Relaxed structures from a DFT study of Ge on Ru's site at the coherent twin boundary on (10-11) in Ru (P63/mmc)

They can include metastable forms and reference structures, such as a clean host or a free molecule. Learned potentials proposed many of the starting structures, and made any amorphous part.

A guest at one site (GeRu251), relaxed in r2SCAN:
252
Lattice="0 -9.7272 0 9.465 4.8636 0 0 0 37.0777" pbc="T T T"
Ru 0 -4.648 0.805
Ru 2.704 -4.648 0.805
Ru 5.408 -4.648 0.805
Ru 8.114 -4.647 0.806
Ru 1.352 0.217 0.806
Ru 4.056 0.217 0.806
Ru 6.761 0.216 0.805
Ru 0 -7.267 1.146
Ru 2.704 -7.267 1.146
Ru 1.352 -2.403 1.147
Ru 4.056 -2.404 1.148
Ru 6.761 -2.402 1.146
Ru 5.408 2.462 1.146
Ru 8.113 2.46 1.148
Ru 1.352 -5.775 2.854
Ru 4.056 -5.772 2.857
Ru 6.76 -5.772 2.854
Ru 0 -0.91 2.852
Ru 2.704 -0.91 2.852
Ru 5.409 -0.909 2.854
Ru 8.113 -0.909 2.857
Ru 1.352 -8.392 3.204
Ru 0 -3.531 3.198
Ru 2.705 -3.531 3.198
Ru 5.408 -3.528 3.199
Ru 8.113 -3.533 3.2
Ru 4.057 1.331 3.2
Ru 6.761 1.335 3.199
Ru 0.001 -6.912 4.924
Ru 2.703 -6.912 4.924
Ru 5.409 -6.91 4.92
Ru 1.352 -2.043 4.921
Ru 4.056 -2.04 4.919
Ru 6.761 -2.047 4.92
Ru 8.113 2.824 4.919
Ru 6.761 -4.661 5.239
Ru 9.462 -4.663 5.24
Ru 2.707 0.2 5.24
Ru 5.409 0.203 5.239
Ru 1.352 -4.656 5.251
Ru 4.043 -4.667 5.253
Ru 8.126 0.197 5.253
Ru 0.002 -3.166 6.947
Ru 2.702 -3.166 6.947
Ru 5.41 -3.174 6.942
Ru 8.111 -3.171 6.935
Ru 4.058 1.693 6.935
Ru 6.759 1.689 6.942
Ru 1.352 -8.05 6.959
Ru 5.411 -5.752 7.33
Ru 2.739 -5.737 7.302
Ru 1.352 -0.874 7.347
Ru 4.061 -0.895 7.318
Ru 6.758 -0.889 7.33
Ru 9.43 -0.874 7.302
Ru 8.109 3.969 7.318
Ru 0.022 -9.202 9.217
Ge 1.352 -6.888 9.217
Ru 4.058 -6.942 9.217
Ru 1.352 -4.269 9.217
Ru 4.063 -4.32 9.217
Ru 6.76 -4.32 9.217
Ru 2.717 -2.071 9.217
Ru 5.415 -2.071 9.217
Ru 8.111 -2.079 9.217
Ru 2.682 0.525 9.217
Ru 5.409 0.544 9.217
Ru 8.106 0.544 9.217
Ru 6.755 2.792 9.217
Ru 9.452 2.793 9.217
Ru 5.411 -5.752 11.103
Ru 2.739 -5.737 11.131
Ru 1.352 -0.874 11.087
Ru 4.061 -0.895 11.115
Ru 6.758 -0.889 11.103
Ru 9.43 -0.874 11.131
Ru 8.109 3.969 11.115
Ru 1.352 -8.05 11.475
Ru 0.002 -3.166 11.487
Ru 2.702 -3.166 11.487
Ru 5.41 -3.174 11.491
Ru 8.111 -3.171 11.499
Ru 4.058 1.693 11.499
Ru 6.759 1.689 11.491
Ru 1.352 -4.656 13.183
Ru 4.043 -4.667 13.18
Ru 6.761 -4.661 13.194
Ru 9.462 -4.663 13.194
Ru 2.707 0.2 13.194
Ru 5.409 0.203 13.194
Ru 8.126 0.197 13.18
Ru 0.001 -6.912 13.51
Ru 2.703 -6.912 13.51
Ru 5.409 -6.91 13.514
Ru 1.352 -2.043 13.513
Ru 4.056 -2.04 13.515
Ru 6.761 -2.047 13.514
Ru 8.113 2.824 13.515
Ru 1.352 -8.392 15.229
Ru 0 -3.531 15.235
Ru 2.705 -3.531 15.235
Ru 5.408 -3.528 15.235
Ru 8.113 -3.533 15.233
Ru 4.057 1.331 15.233
Ru 6.761 1.335 15.235
Ru 1.352 -5.775 15.58
Ru 4.056 -5.772 15.577
Ru 6.76 -5.772 15.579
Ru 0 -0.91 15.582
Ru 2.704 -0.91 15.582
Ru 5.409 -0.909 15.579
Ru 8.113 -0.909 15.577
Ru 0 -7.267 17.288
Ru 2.704 -7.267 17.288
Ru 1.352 -2.403 17.287
Ru 4.056 -2.404 17.285
Ru 6.761 -2.402 17.288
Ru 5.408 2.462 17.288
Ru 8.113 2.46 17.285
Ru 0 -4.648 17.628
Ru 2.704 -4.648 17.628
Ru 5.408 -4.648 17.628
Ru 8.114 -4.647 17.628
Ru 1.352 0.217 17.627
Ru 4.056 0.217 17.628
Ru 6.761 0.216 17.628
Ru 1.352 -6.138 19.342
Ru 4.057 -6.138 19.34
Ru 6.761 -6.138 19.343
Ru 0.001 -1.275 19.343
Ru 2.704 -1.275 19.343
Ru 5.408 -1.274 19.343
Ru 8.112 -1.274 19.34
Ru -0.001 -8.383 19.683
Ru 1.352 -3.52 19.682
Ru 4.056 -3.519 19.682
Ru 6.76 -3.518 19.683
Ru 2.705 1.344 19.683
Ru 5.409 1.345 19.683
Ru 8.113 1.345 19.682
Ru 0 -5.013 21.391
Ru 2.704 -5.013 21.391
Ru 5.408 -5.014 21.391
Ru 8.113 -5.014 21.39
Ru 1.352 -0.15 21.39
Ru 4.057 -0.15 21.39
Ru 6.761 -0.15 21.391
Ru 1.352 -7.255 21.737
Ru 4.056 -7.256 21.736
Ru 0 -2.392 21.737
Ru 2.704 -2.392 21.737
Ru 5.409 -2.392 21.737
Ru 8.113 -2.392 21.736
Ru 6.761 2.471 21.737
Ru 0 -8.741 23.459
Ru 1.352 -3.879 23.457
Ru 4.056 -3.878 23.458
Ru 6.761 -3.878 23.458
Ru 2.704 0.986 23.459
Ru 5.408 0.986 23.458
Ru 8.113 0.985 23.458
Ru 0 -6.124 23.779
Ru 2.705 -6.124 23.779
Ru 5.409 -6.125 23.779
Ru 1.352 -1.261 23.779
Ru 4.056 -1.261 23.778
Ru 6.761 -1.261 23.779
Ru 8.113 3.603 23.778
Ru 1.352 -7.615 25.478
Ru 4.057 -7.615 25.478
Ru 0 -2.751 25.479
Ru 2.704 -2.751 25.479
Ru 5.409 -2.751 25.478
Ru 8.113 -2.751 25.478
Ru 6.761 2.113 25.478
Ru 1.352 -5.036 25.868
Ru 4.056 -5.036 25.869
Ru 6.761 -5.036 25.869
Ru 0 -0.173 25.869
Ru 2.704 -0.173 25.869
Ru 5.409 -0.173 25.869
Ru 8.113 -0.173 25.869
Ru 1.352 -8.706 27.756
Ru 0 -6.466 27.756
Ru 2.704 -6.466 27.756
Ru 5.409 -6.465 27.756
Ru 0 -3.842 27.756
Ru 2.704 -3.842 27.756
Ru 5.409 -3.842 27.756
Ru 8.113 -3.842 27.756
Ru 1.352 -1.602 27.756
Ru 4.056 -1.602 27.756
Ru 6.761 -1.602 27.756
Ru 4.057 1.022 27.756
Ru 6.761 1.022 27.756
Ru 8.113 3.262 27.756
Ru 1.352 -5.036 29.643
Ru 4.056 -5.036 29.642
Ru 6.761 -5.036 29.643
Ru 0 -0.173 29.642
Ru 2.704 -0.173 29.642
Ru 5.409 -0.173 29.643
Ru 8.113 -0.173 29.642
Ru 1.352 -7.615 30.033
Ru 4.057 -7.615 30.033
Ru 0 -2.751 30.032
Ru 2.704 -2.751 30.032
Ru 5.409 -2.751 30.033
Ru 8.113 -2.751 30.033
Ru 6.761 2.113 30.033
Ru 0 -6.124 31.732
Ru 2.705 -6.124 31.732
Ru 5.409 -6.125 31.732
Ru 1.352 -1.261 31.732
Ru 4.056 -1.261 31.733
Ru 6.761 -1.261 31.732
Ru 8.113 3.603 31.733
Ru 0 -8.741 32.053
Ru 1.352 -3.879 32.054
Ru 4.056 -3.878 32.053
Ru 6.761 -3.878 32.053
Ru 2.704 0.986 32.053
Ru 5.408 0.986 32.053
Ru 8.113 0.985 32.053
Ru 1.352 -7.255 33.774
Ru 4.056 -7.256 33.775
Ru 0 -2.392 33.774
Ru 2.704 -2.392 33.774
Ru 5.409 -2.392 33.774
Ru 8.113 -2.392 33.775
Ru 6.761 2.471 33.774
Ru 0 -5.013 34.12
Ru 2.704 -5.013 34.12
Ru 5.408 -5.014 34.12
Ru 8.113 -5.014 34.122
Ru 1.352 -0.15 34.121
Ru 4.057 -0.15 34.122
Ru 6.761 -0.15 34.12
Ru -0.001 -8.383 35.828
Ru 1.352 -3.52 35.829
Ru 4.056 -3.519 35.829
Ru 6.76 -3.518 35.828
Ru 2.705 1.344 35.828
Ru 5.409 1.345 35.828
Ru 8.113 1.345 35.829
Ru 1.352 -6.138 36.169
Ru 4.057 -6.138 36.171
Ru 6.761 -6.138 36.168
Ru 0.001 -1.275 36.168
Ru 2.704 -1.275 36.168
Ru 5.408 -1.274 36.168
Ru 8.112 -1.274 36.171

A guest at one site (GeRu251), relaxed in r2SCAN:
252
Lattice="0 -9.7272 0 9.465 4.8636 0 0 0 37.0777" pbc="T T T"
Ru 0 -4.648 0.799
Ru 2.704 -4.647 0.801
Ru 5.409 -4.648 0.799
Ru 8.113 -4.647 0.797
Ru 1.352 0.217 0.797
Ru 4.056 0.217 0.797
Ru 6.761 0.216 0.797
Ru 0 -7.266 1.139
Ru 2.704 -7.264 1.141
Ru 1.352 -2.404 1.139
Ru 4.056 -2.404 1.139
Ru 6.761 -2.403 1.139
Ru 5.409 2.461 1.139
Ru 8.112 2.46 1.139
Ru 1.349 -5.774 2.842
Ru 4.06 -5.774 2.842
Ru 6.761 -5.773 2.847
Ru 2.704 -0.902 2.848
Ru 5.41 -0.911 2.845
Ru 8.113 -0.909 2.847
Ru 9.463 3.953 2.845
Ru 1.35 -8.397 3.188
Ru 0 -3.533 3.19
Ru 2.704 -3.523 3.2
Ru 5.409 -3.533 3.19
Ru 8.113 -3.529 3.194
Ru 4.059 1.331 3.188
Ru 6.761 1.335 3.194
Ru 0.004 -6.913 4.925
Ru 2.704 -6.898 4.909
Ru 5.405 -6.913 4.925
Ru 1.346 -2.045 4.909
Ru 4.063 -2.045 4.909
Ru 6.759 -2.046 4.912
Ru 8.114 2.817 4.912
Ru 1.352 -4.658 5.232
Ru 4.056 -4.658 5.232
Ru 6.761 -4.663 5.237
Ru 9.458 -4.664 5.226
Ru 2.704 0.2 5.226
Ru 5.415 0.2 5.226
Ru 8.112 0.201 5.237
Ru 1.345 -8.021 6.898
Ru 0 -3.18 6.938
Ru 2.704 -3.16 6.933
Ru 5.409 -3.18 6.938
Ru 8.117 -3.171 6.941
Ru 4.064 1.706 6.898
Ru 6.756 1.692 6.941
Ru 0.003 -5.745 7.336
Ru 2.704 -5.748 7.32
Ru 5.406 -5.745 7.336
Ru 1.349 -0.907 7.294
Ru 4.059 -0.907 7.294
Ru 6.759 -0.886 7.327
Ru 8.115 3.978 7.327
Ru 1.375 -6.946 9.217
Ru 4.034 -6.946 9.217
Ru 1.345 -4.316 9.217
Ru 4.064 -4.316 9.217
Ru 6.774 -4.314 9.217
Ru 9.443 -4.323 9.217
Ru 0.004 -2.075 9.217
Ru 2.704 -2.09 9.217
Ru 5.405 -2.075 9.217
Ru 8.114 -2.072 9.217
Ge 2.704 0.539 9.217
Ru 5.431 0.541 9.217
Ru 8.099 0.55 9.217
Ru 6.76 2.792 9.217
Ru 0.003 -5.745 11.097
Ru 2.704 -5.748 11.113
Ru 5.406 -5.745 11.097
Ru 1.349 -0.907 11.14
Ru 4.059 -0.907 11.14
Ru 6.759 -0.886 11.106
Ru 8.115 3.978 11.106
Ru 1.345 -8.021 11.536
Ru 0 -3.18 11.496
Ru 2.704 -3.16 11.501
Ru 5.409 -3.18 11.496
Ru 8.117 -3.171 11.492
Ru 4.064 1.706 11.536
Ru 6.756 1.692 11.492
Ru 1.352 -4.658 13.202
Ru 4.056 -4.658 13.202
Ru 6.761 -4.663 13.196
Ru 9.458 -4.664 13.208
Ru 2.704 0.2 13.207
Ru 5.415 0.2 13.208
Ru 8.112 0.201 13.196
Ru 0.004 -6.913 13.508
Ru 2.704 -6.898 13.525
Ru 5.405 -6.913 13.508
Ru 1.346 -2.045 13.525
Ru 4.063 -2.045 13.525
Ru 6.759 -2.046 13.521
Ru 8.114 2.817 13.521
Ru 1.35 -8.397 15.245
Ru 0 -3.533 15.243
Ru 2.704 -3.523 15.234
Ru 5.409 -3.533 15.243
Ru 8.113 -3.529 15.239
Ru 4.059 1.331 15.245
Ru 6.761 1.335 15.239
Ru 1.349 -5.774 15.591
Ru 4.06 -5.774 15.591
Ru 6.761 -5.773 15.587
Ru 2.704 -0.902 15.585
Ru 5.41 -0.911 15.589
Ru 8.113 -0.909 15.587
Ru 9.463 3.953 15.589
Ru 0 -7.266 17.294
Ru 2.704 -7.264 17.292
Ru 1.352 -2.404 17.294
Ru 4.056 -2.404 17.294
Ru 6.761 -2.403 17.294
Ru 5.409 2.461 17.294
Ru 8.112 2.46 17.294
Ru 0 -4.648 17.634
Ru 2.704 -4.647 17.632
Ru 5.409 -4.648 17.634
Ru 8.113 -4.647 17.636
Ru 1.352 0.217 17.636
Ru 4.056 0.217 17.636
Ru 6.761 0.216 17.636
Ru 1.352 -6.138 19.348
Ru 4.057 -6.138 19.348
Ru 6.761 -6.137 19.348
Ru 0.001 -1.274 19.348
Ru 2.704 -1.273 19.347
Ru 5.408 -1.274 19.348
Ru 8.113 -1.273 19.348
Ru -0.001 -8.382 19.687
Ru 1.352 -3.518 19.689
Ru 4.056 -3.518 19.689
Ru 6.761 -3.518 19.689
Ru 2.704 1.345 19.688
Ru 5.409 1.345 19.687
Ru 8.113 1.345 19.689
Ru 0 -5.013 21.395
Ru 2.704 -5.012 21.394
Ru 5.408 -5.013 21.395
Ru 8.113 -5.013 21.395
Ru 1.351 -0.15 21.394
Ru 4.057 -0.15 21.394
Ru 6.76 -0.149 21.395
Ru 1.353 -7.255 21.742
Ru 4.055 -7.255 21.742
Ru 0 -2.392 21.741
Ru 2.704 -2.391 21.741
Ru 5.409 -2.392 21.741
Ru 8.113 -2.392 21.741
Ru 6.761 2.472 21.741
Ru 0 -8.741 23.461
Ru 1.352 -3.877 23.461
Ru 4.056 -3.877 23.461
Ru 6.761 -3.877 23.461
Ru 2.704 0.987 23.461
Ru 5.408 0.986 23.461
Ru 8.113 0.986 23.461
Ru 0 -6.124 23.781
Ru 2.704 -6.124 23.781
Ru 5.409 -6.124 23.781
Ru 1.353 -1.26 23.782
Ru 4.056 -1.26 23.782
Ru 6.761 -1.26 23.782
Ru 8.113 3.604 23.782
Ru 1.352 -7.613 25.48
Ru 4.057 -7.613 25.48
Ru 0 -2.75 25.48
Ru 2.704 -2.749 25.48
Ru 5.408 -2.75 25.48
Ru 8.113 -2.75 25.48
Ru 6.761 2.114 25.48
Ru 1.352 -5.035 25.87
Ru 4.056 -5.035 25.87
Ru 6.761 -5.035 25.87
Ru 0 -0.172 25.87
Ru 2.704 -0.172 25.87
Ru 5.409 -0.172 25.87
Ru 8.113 -0.172 25.87
Ru 1.352 -8.705 27.756
Ru 0 -6.465 27.756
Ru 2.704 -6.465 27.756
Ru 5.408 -6.465 27.756
Ru 0 -3.841 27.756
Ru 2.704 -3.842 27.756
Ru 5.409 -3.841 27.756
Ru 8.113 -3.841 27.756
Ru 1.353 -1.601 27.756
Ru 4.056 -1.601 27.756
Ru 6.761 -1.601 27.756
Ru 4.057 1.023 27.756
Ru 6.76 1.022 27.756
Ru 8.112 3.262 27.756
Ru 1.352 -5.035 29.641
Ru 4.056 -5.035 29.641
Ru 6.761 -5.035 29.641
Ru 0 -0.172 29.641
Ru 2.704 -0.172 29.641
Ru 5.409 -0.172 29.641
Ru 8.113 -0.172 29.641
Ru 1.352 -7.613 30.031
Ru 4.057 -7.613 30.031
Ru 0 -2.75 30.031
Ru 2.704 -2.749 30.031
Ru 5.408 -2.75 30.031
Ru 8.113 -2.75 30.031
Ru 6.761 2.114 30.031
Ru 0 -6.124 31.73
Ru 2.704 -6.124 31.73
Ru 5.409 -6.124 31.73
Ru 1.353 -1.26 31.729
Ru 4.056 -1.26 31.729
Ru 6.761 -1.26 31.73
Ru 8.113 3.604 31.73
Ru 6.761 -3.877 32.05
Ru 2.704 0.987 32.05
Ru 8.113 0.986 32.05
Ru 0 -8.741 32.05
Ru 1.352 -3.877 32.05
Ru 4.056 -3.877 32.05
Ru 5.408 0.986 32.05
Ru 1.353 -7.255 33.77
Ru 4.055 -7.255 33.77
Ru 0 -2.392 33.77
Ru 2.704 -2.391 33.771
Ru 5.409 -2.392 33.77
Ru 8.113 -2.392 33.77
Ru 6.761 2.472 33.77
Ru 0 -5.013 34.116
Ru 2.704 -5.012 34.117
Ru 5.408 -5.013 34.116
Ru 8.113 -5.013 34.116
Ru 1.351 -0.15 34.117
Ru 4.057 -0.15 34.117
Ru 6.76 -0.149 34.116
Ru -0.001 -8.382 35.824
Ru 1.352 -3.518 35.822
Ru 4.056 -3.518 35.822
Ru 6.761 -3.518 35.822
Ru 2.704 1.345 35.823
Ru 5.409 1.345 35.824
Ru 8.113 1.345 35.822
Ru 1.352 -6.138 36.163
Ru 4.057 -6.138 36.163
Ru 6.761 -6.137 36.163
Ru 0.001 -1.274 36.163
Ru 2.704 -1.273 36.164
Ru 5.408 -1.274 36.163
Ru 8.113 -1.273 36.163

A guest at one site (GeRu251), relaxed in r2SCAN:
252
Lattice="0 -9.7272 0 9.465 4.8636 0 0 0 37.0777" pbc="T T T"
Ru 0 -4.651 0.806
Ru 2.704 -4.653 0.804
Ru 5.408 -4.651 0.806
Ru 8.112 -4.652 0.804
Ru 1.352 0.21 0.802
Ru 4.056 0.21 0.802
Ru 6.761 0.212 0.804
Ru 2.704 -7.268 1.147
Ru 1.352 -2.411 1.143
Ru 4.057 -2.411 1.143
Ru 6.759 -2.406 1.145
Ru 9.464 -2.408 1.145
Ru 5.41 2.456 1.145
Ru 8.115 2.458 1.145
Ru 1.351 -5.782 2.849
Ru 4.057 -5.782 2.849
Ru 6.762 -5.775 2.849
Ru 8.112 -0.912 2.849
Ru 0.001 -0.909 2.855
Ru 2.704 -0.911 2.852
Ru 5.407 -0.909 2.855
Ru 1.349 -8.402 3.196
Ru 0.01 -3.541 3.207
Ru 2.704 -3.527 3.206
Ru 5.398 -3.541 3.207
Ru 8.116 -3.532 3.196
Ru 4.06 1.325 3.196
Ru 6.758 1.331 3.196
Ru 2.704 -6.932 4.92
Ru 5.412 -6.914 4.922
Ru 9.462 -2.05 4.922
Ru 1.354 -2.046 4.922
Ru 4.055 -2.046 4.922
Ru 6.763 -2.048 4.917
Ru 8.111 2.816 4.917
Ru 1.329 -4.66 5.23
Ru 4.079 -4.66 5.23
Ru 6.76 -4.664 5.237
Ru 9.46 -4.668 5.237
Ru 2.704 0.206 5.245
Ru 5.413 0.195 5.237
Ru 8.114 0.199 5.237
Ru 1.345 -8.06 6.925
Ru 5.418 -3.163 6.937
Ru 8.109 -3.169 6.941
Ru 4.064 1.667 6.925
Ru 6.765 1.694 6.941
Ru 9.455 1.7 6.937
Ru 2.704 -3.141 6.967
Ge 2.704 -5.683 7.305
Ru 5.432 -5.736 7.324
Ru 1.347 -0.885 7.332
Ru 4.061 -0.885 7.332
Ru 6.776 -0.88 7.331
Ru 9.441 -0.873 7.324
Ru 8.097 3.984 7.331
Ru 0.006 -9.176 9.216
Ru 1.382 -6.931 9.201
Ru 4.027 -6.931 9.201
Ru 6.759 -4.317 9.224
Ru 2.704 -2.065 9.227
Ru 5.422 -2.06 9.215
Ru 8.116 -2.079 9.218
Ru 2.704 0.547 9.239
Ru 8.114 0.546 9.224
Ru 5.403 0.551 9.216
Ru 6.758 2.785 9.218
Ru 9.452 2.803 9.215
Ru 1.344 -4.278 9.28
Ru 4.064 -4.278 9.28
Ru 0.003 -5.759 11.102
Ru 5.406 -5.759 11.102
Ru 2.704 -5.732 11.101
Ru 1.347 -0.883 11.107
Ru 4.062 -0.883 11.107
Ru 6.758 -0.886 11.109
Ru 8.116 3.978 11.109
Ru 1.349 -8.032 11.483
Ru 0.004 -3.181 11.479
Ru 2.704 -3.162 11.497
Ru 5.404 -3.181 11.479
Ru 8.114 -3.169 11.496
Ru 4.06 1.695 11.483
Ru 6.76 1.695 11.496
Ru 1.351 -4.66 13.199
Ru 4.058 -4.66 13.199
Ru 6.758 -4.658 13.192
Ru 9.464 -4.66 13.195
Ru 2.704 0.218 13.183
Ru 5.41 0.204 13.195
Ru 8.116 0.205 13.192
Ru 0 -6.907 13.513
Ru 2.704 -6.902 13.51
Ru 5.409 -6.907 13.513
Ru 1.35 -2.039 13.518
Ru 4.059 -2.039 13.518
Ru 6.76 -2.041 13.516
Ru 8.113 2.823 13.516
Ru 1.352 -8.39 15.234
Ru 0.001 -3.528 15.235
Ru 2.704 -3.528 15.234
Ru 5.408 -3.528 15.235
Ru 8.112 -3.529 15.234
Ru 4.056 1.337 15.234
Ru 6.762 1.335 15.234
Ru 1.353 -5.771 15.582
Ru 4.056 -5.771 15.582
Ru 6.76 -5.77 15.581
Ru 0.001 -0.906 15.58
Ru 2.704 -0.906 15.576
Ru 5.408 -0.906 15.58
Ru 8.114 -0.906 15.581
Ru 0 -7.266 17.288
Ru 2.704 -7.264 17.288
Ru 1.352 -2.402 17.288
Ru 4.057 -2.402 17.288
Ru 6.761 -2.401 17.288
Ru 5.408 2.461 17.288
Ru 8.113 2.463 17.288
Ru -0.001 -4.646 17.629
Ru 2.704 -4.646 17.629
Ru 5.409 -4.646 17.629
Ru 8.112 -4.646 17.63
Ru 1.353 0.217 17.629
Ru 4.056 0.217 17.629
Ru 6.761 0.217 17.63
Ru 1.352 -6.137 19.343
Ru 4.057 -6.137 19.343
Ru 6.761 -6.137 19.343
Ru 0 -1.273 19.343
Ru 2.704 -1.272 19.343
Ru 5.408 -1.273 19.343
Ru 8.113 -1.273 19.343
Ru 0 -8.382 19.683
Ru 1.353 -3.517 19.684
Ru 4.056 -3.517 19.684
Ru 6.761 -3.518 19.684
Ru 2.704 1.346 19.683
Ru 5.409 1.346 19.683
Ru 8.113 1.346 19.684
Ru 0 -5.013 21.391
Ru 2.704 -5.013 21.391
Ru 5.408 -5.013 21.391
Ru 8.113 -5.013 21.391
Ru 1.352 -0.149 21.391
Ru 4.056 -0.149 21.391
Ru 6.761 -0.149 21.391
Ru 1.352 -7.255 21.738
Ru 4.056 -7.255 21.738
Ru 0 -2.391 21.737
Ru 2.704 -2.392 21.737
Ru 5.409 -2.391 21.737
Ru 8.113 -2.391 21.738
Ru 6.76 2.472 21.738
Ru 0 -8.741 23.458
Ru 1.352 -3.877 23.458
Ru 4.056 -3.877 23.458
Ru 6.761 -3.878 23.458
Ru 2.704 0.986 23.458
Ru 5.408 0.986 23.458
Ru 8.113 0.986 23.458
Ru 0 -6.124 23.779
Ru 2.704 -6.124 23.779
Ru 5.409 -6.124 23.779
Ru 1.352 -1.26 23.779
Ru 4.056 -1.26 23.779
Ru 6.76 -1.261 23.779
Ru 8.113 3.603 23.779
Ru 1.352 -7.614 25.478
Ru 4.056 -7.614 25.478
Ru 0 -2.751 25.478
Ru 2.704 -2.751 25.478
Ru 5.408 -2.751 25.478
Ru 8.113 -2.751 25.478
Ru 6.761 2.113 25.478
Ru 1.352 -5.036 25.868
Ru 4.056 -5.036 25.868
Ru 6.76 -5.037 25.869
Ru 0 -0.173 25.869
Ru 2.704 -0.173 25.869
Ru 5.409 -0.173 25.869
Ru 8.113 -0.173 25.869
Ru 1.352 -8.707 27.755
Ru 0 -6.467 27.755
Ru 2.704 -6.467 27.755
Ru 5.408 -6.467 27.755
Ru 0 -3.843 27.755
Ru 2.704 -3.843 27.756
Ru 5.408 -3.843 27.755
Ru 8.113 -3.843 27.755
Ru 1.352 -1.603 27.755
Ru 4.057 -1.603 27.755
Ru 6.761 -1.603 27.755
Ru 4.057 1.02 27.755
Ru 6.761 1.021 27.755
Ru 8.113 3.261 27.755
Ru 1.352 -5.038 29.641
Ru 4.056 -5.038 29.641
Ru 6.76 -5.038 29.642
Ru 0 -0.174 29.642
Ru 2.704 -0.175 29.641
Ru 5.409 -0.174 29.642
Ru 8.113 -0.174 29.642
Ru 1.352 -7.616 30.032
Ru 4.056 -7.616 30.032
Ru 0 -2.753 30.033
Ru 2.704 -2.754 30.033
Ru 5.409 -2.753 30.033
Ru 8.113 -2.753 30.032
Ru 6.761 2.111 30.032
Ru 0 -6.127 31.732
Ru 2.704 -6.127 31.732
Ru 5.408 -6.127 31.732
Ru 1.352 -1.263 31.731
Ru 4.057 -1.263 31.731
Ru 6.761 -1.263 31.731
Ru 8.113 3.6 31.731
Ru 0 -8.744 32.052
Ru 1.353 -3.88 32.052
Ru 4.056 -3.88 32.052
Ru 6.761 -3.88 32.052
Ru 2.704 0.983 32.051
Ru 5.409 0.983 32.052
Ru 8.113 0.983 32.052
Ru 1.352 -7.259 33.772
Ru 4.057 -7.259 33.772
Ru 0 -2.395 33.774
Ru 2.704 -2.395 33.773
Ru 5.409 -2.395 33.774
Ru 8.113 -2.395 33.772
Ru 6.761 2.469 33.772
Ru -0.001 -5.017 34.121
Ru 2.704 -5.016 34.119
Ru 5.409 -5.017 34.121
Ru 8.113 -5.016 34.119
Ru 1.352 -0.153 34.119
Ru 4.057 -0.153 34.119
Ru 6.761 -0.153 34.119
Ru 0 -8.385 35.828
Ru 1.352 -3.523 35.827
Ru 4.057 -3.523 35.827
Ru 6.761 -3.523 35.827
Ru 2.704 1.341 35.827
Ru 5.408 1.342 35.828
Ru 8.112 1.341 35.827
Ru 1.352 -6.142 36.168
Ru 4.056 -6.142 36.168
Ru 6.76 -6.141 36.167
Ru 0.001 -1.279 36.169
Ru 2.704 -1.279 36.167
Ru 5.408 -1.279 36.169
Ru 8.113 -1.277 36.167
